Relaxed surfaces of NaVO3 (Pnma)

Miller indices refer to the conventional cell with roughly a = 14.1 Å, b = 3.6 Å, c = 5.4 Å. A slab's termination, or an adsorbate's site, needn't be the most stable one. Unless it was free, the lattice is the bulk crystal's, which may come from another functional.

A (101) slab (12 Na, 36 O and 12 V atoms), relaxed in r2SCAN+rVV10 with the first 24 atoms held:
60
Lattice="3.5897 0 0 0 15.122 0 0 0 29.4947" pbc="T T F"
Na 0.897 12.755 12.121
O 0.897 1.104 12.306
O 2.692 4.277 12.3
Na 2.692 7.749 12.485
O 0.897 9.04 13.326
O 2.692 13.517 13.504
Na 2.692 0.664 13.782
V 2.692 4.561 13.904
O 2.692 6.198 14.164
O 0.897 4.279 14.459
O 0.897 11.862 14.52
V 0.897 9.861 14.733
V 2.692 12.436 14.761
O 2.692 2.896 15.036
O 2.692 10.435 14.975
O 0.897 0.977 15.33
V 0.897 2.614 15.591
Na 0.897 6.511 15.712
O 0.897 8.78 15.991
O 2.692 13.257 16.169
Na 0.897 14.548 17.01
O 0.897 2.898 17.195
O 2.692 6.071 17.189
Na 2.692 9.542 17.374
O 2.692 2.599 7.476
Na 2.692 6.019 7.79
O 0.897 7.214 8.362
O 2.692 11.502 8.417
V 2.692 2.833 9.052
O 2.692 4.486 9.34
Na 2.692 13.583 9.299
O 0.897 2.54 9.638
V 0.897 8.062 9.786
O 0.897 10.034 9.841
V 2.692 10.631 9.782
O 2.692 8.591 9.924
O 2.692 1.122 10.153
O 0.897 14.338 10.386
V 0.897 0.865 10.693
Na 0.897 4.732 10.851
O 2.692 11.723 11.029
O 0.897 7.018 11.071
O 2.692 0.157 18.424
O 0.897 10.574 18.466
Na 2.692 2.443 18.644
V 2.692 6.31 18.801
O 2.692 7.959 19.108
O 0.897 6.053 19.342
O 0.897 13.706 19.57
V 0.897 11.667 19.713
O 2.692 12.263 19.654
V 2.692 14.235 19.708
O 2.692 4.635 19.856
O 0.897 2.689 20.155
Na 0.897 8.714 20.196
V 0.897 4.342 20.442
O 0.897 10.795 21.078
O 2.692 15.083 21.133
Na 0.897 1.156 21.705
O 0.897 4.576 22.019

A (101) slab (12 Na, 36 O and 12 V atoms), relaxed in r2SCAN+rVV10 with the first 24 atoms held:
60
Lattice="3.5897 0 0 0 15.122 0 0 0 29.8527" pbc="T T F"
Na 0.897 12.755 12.3
O 0.897 1.104 12.485
O 2.692 4.277 12.479
Na 2.692 7.749 12.664
O 0.897 9.04 13.505
O 2.692 13.517 13.683
Na 2.692 0.664 13.961
V 2.692 4.561 14.083
O 2.692 6.198 14.343
O 0.897 4.279 14.638
O 0.897 11.862 14.699
V 0.897 9.861 14.912
V 2.692 12.436 14.94
O 2.692 2.896 15.215
O 2.692 10.435 15.154
O 0.897 0.977 15.509
V 0.897 2.614 15.77
Na 0.897 6.511 15.891
O 0.897 8.78 16.17
O 2.692 13.257 16.348
Na 0.897 14.548 17.189
O 0.897 2.898 17.374
O 2.692 6.071 17.368
Na 2.692 9.542 17.553
O 2.692 2.258 7.624
Na 0.897 10.033 7.616
O 2.692 11.254 8.432
O 0.897 7.895 8.548
V 2.692 2.695 9.16
O 2.692 4.335 9.335
Na 2.692 13.818 9.401
O 0.897 2.429 9.816
V 2.692 10.724 10.035
V 0.897 8.238 10.129
O 0.897 10.249 10.122
O 2.692 1.004 10.348
O 2.692 8.821 10.52
O 0.897 14.27 10.568
Na 0.897 4.661 10.806
V 0.897 0.822 10.879
O 0.897 6.941 11.139
O 2.692 11.978 11.07
O 2.692 0.234 18.714
O 0.897 10.319 18.782
Na 2.692 2.514 19.047
V 2.692 6.353 18.974
O 2.692 8.027 19.285
O 0.897 13.476 19.333
O 0.897 6.171 19.504
O 2.692 12.048 19.731
V 2.692 14.059 19.724
V 0.897 11.573 19.818
O 2.692 4.747 20.036
O 0.897 2.84 20.517
Na 0.897 8.48 20.451
V 0.897 4.48 20.693
O 2.692 14.402 21.305
O 0.897 11.043 21.421
O 0.897 4.918 22.229
Na 2.692 12.264 22.237

A (100) slab (4 Na, 12 O and 4 V atoms), relaxed in r2SCAN+rVV10 with the first 10 atoms held:
20
Lattice="3.5897 0 0 0 5.2082 0 0 0 27.2219" pbc="T T F"
O 2.692 0.032 10.81
V 0.897 0.456 11.266
O 0.897 2.061 11.552
Na 2.692 3.295 12.474
O 0.897 4.856 12.714
O 2.692 2.252 14.508
Na 0.897 0.691 14.748
O 2.692 4.665 15.67
V 2.692 3.061 15.956
O 0.897 2.637 16.412
O 2.692 0.459 7.434
Na 0.897 1.946 7.737
O 2.692 3.206 8.471
V 2.692 4.804 8.832
O 0.897 5.202 9.311
O 2.692 2.598 17.911
V 0.897 2.2 18.39
O 0.897 0.602 18.751
Na 2.692 4.55 19.485
O 0.897 3.063 19.787

A (011) slab (16 Na, 48 O and 16 V atoms), relaxed in r2SCAN+rVV10 with the first 36 atoms held:
80
Lattice="6.3255 0 0 0 14.1968 0 0 0 25.5642" pbc="T T F"
O 4.878 7.847 10.547
O 1.715 13.448 10.547
V 2.118 1.204 10.824
V 5.28 5.894 10.824
O 2.189 8.589 10.874
O 5.352 12.707 10.874
Na 5.474 2.412 10.958
Na 2.311 4.686 10.958
O 3.438 1.49 11.735
O 0.276 5.608 11.735
Na 0.154 9.511 11.651
Na 3.317 11.784 11.651
V 3.51 8.302 11.784
V 0.347 12.993 11.784
O 0.75 0.748 12.062
O 3.913 6.35 12.062
O 4.176 9.75 12.243
O 1.013 11.545 12.243
O 5.74 2.652 13.321
O 2.578 4.447 13.321
O 2.841 7.847 13.503
O 6.003 13.448 13.503
V 0.08 1.204 13.78
V 3.243 5.894 13.78
O 0.152 8.589 13.829
O 3.315 12.707 13.829
Na 3.436 2.412 13.913
Na 0.274 4.686 13.913
Na 4.442 9.511 14.607
Na 1.28 11.784 14.607
O 1.401 1.49 14.69
O 4.564 5.608 14.69
V 1.473 8.302 14.74
V 4.636 12.993 14.74
O 5.038 0.748 15.017
O 1.875 6.35 15.017
O 3.407 2.26 6.977
O 0.245 4.838 6.977
O 0.729 7.767 7.548
O 3.892 13.528 7.548
V 4.074 1.071 7.912
Na 1.191 2.709 7.881
Na 4.354 4.389 7.881
V 0.911 6.028 7.912
O 4.319 8.543 7.907
O 1.156 12.752 7.907
O 5.507 1.615 8.54
O 2.345 5.483 8.54
Na 2.273 9.435 8.613
Na 5.435 11.86 8.613
V 5.654 8.283 8.77
V 2.491 13.012 8.77
O 2.825 0.801 9.158
O 5.988 6.297 9.158
O 6.278 9.749 9.234
O 3.115 11.546 9.234
O 1.449 2.651 10.335
O 4.612 4.447 10.335
O 2.142 9.75 15.229
O 5.304 11.545 15.229
O 3.638 2.651 16.33
O 0.476 4.448 16.33
O 0.765 7.9 16.407
O 3.928 13.395 16.407
V 4.262 1.185 16.794
V 1.099 5.913 16.794
Na 1.318 2.336 16.952
Na 4.481 4.762 16.952
O 4.409 8.713 17.024
O 1.246 12.582 17.024
O 5.597 1.445 17.657
O 2.435 5.654 17.657
V 5.842 8.169 17.653
Na 2.399 9.808 17.684
Na 5.562 11.488 17.684
V 2.679 13.126 17.653
O 2.861 0.668 18.016
O 6.024 6.43 18.016
O 0.183 9.358 18.587
O 3.346 11.937 18.587

A (111) slab (16 Na, 48 O and 16 V atoms), relaxed in r2SCAN+rVV10 with the first 34 atoms held:
80
Lattice="6.3255 0 0 2.0372 14.5012 0 0 0 26.63" pbc="T T F"
V 1.259 7.729 11.137
O 3.101 12.226 11.143
Na 4.228 8.939 11.252
O 3.489 1.884 11.49
V 4.155 0.373 11.644
Na 7.391 11.165 11.716
O 6.652 3.641 11.856
O 1.925 9.053 11.881
Na 1.185 1.529 12.02
V 4.422 12.321 12.093
O 5.087 10.81 12.247
Na 4.348 3.755 12.484
O 5.476 0.468 12.593
V 0.992 4.965 12.6
O 6.915 6.933 12.726
O 4.824 14.176 12.762
O 4.226 7.592 13.197
O 2.313 4.499 13.433
O 5.95 5.159 13.904
O 3.752 12.417 13.868
V 5.547 7.127 14.03
O 7.389 11.624 14.037
Na 2.191 8.337 14.146
O 1.452 1.281 14.383
V 4.155 14.272 14.537
Na 5.354 10.563 14.609
O 4.615 3.038 14.749
O 6.213 8.45 14.774
Na 5.474 0.926 14.914
V 2.385 11.719 14.986
O 3.05 10.208 15.14
Na 2.311 3.152 15.377
V 5.28 4.362 15.493
O 5.476 14.366 15.487
O 1.761 8.442 7.404
O 5.566 2.144 8.08
O 3.739 6.439 8.05
O 7.989 13.643 8.085
V 3.116 8.097 8.23
Na 6.334 9.514 8.329
O 5.26 12.801 8.251
O 4.1 9.447 8.355
Na 3.207 11.758 8.649
V 6.144 0.777 8.794
O 2.21 4.329 8.873
Na 3.236 2.267 9.112
V 6.588 12.912 9.159
O 7.224 11.384 9.337
Na 6.341 4.054 9.448
O 1.23 1.103 9.591
V 3.039 5.574 9.558
O 4.809 0.333 9.897
O 2.682 7.607 9.907
O 4.336 4.919 10.323
O 6.269 8.197 10.292
O 1.716 5.786 11.017
O 5.828 13.014 10.968
O 4.823 6.305 15.613
O 2.749 13.579 15.662
O 6.596 3.895 16.338
O 2.204 7.173 16.307
O 3.858 4.484 16.723
O 1.73 11.758 16.733
O 5.309 10.988 17.039
V 3.5 6.517 17.072
Na 6.524 8.037 17.182
O 5.641 0.707 17.293
Na 3.303 9.825 17.518
V 1.989 13.68 17.471
O 4.33 7.762 17.757
V 6.72 11.315 17.836
Na 3.332 0.333 17.981
O 2.439 2.644 18.275
Na 6.53 2.577 18.301
V 3.423 3.994 18.4
O 3.317 13.791 18.379
O 7.299 9.948 18.55
O 6.913 12.95 18.545
O 2.8 5.652 18.58
O 4.779 3.65 19.226
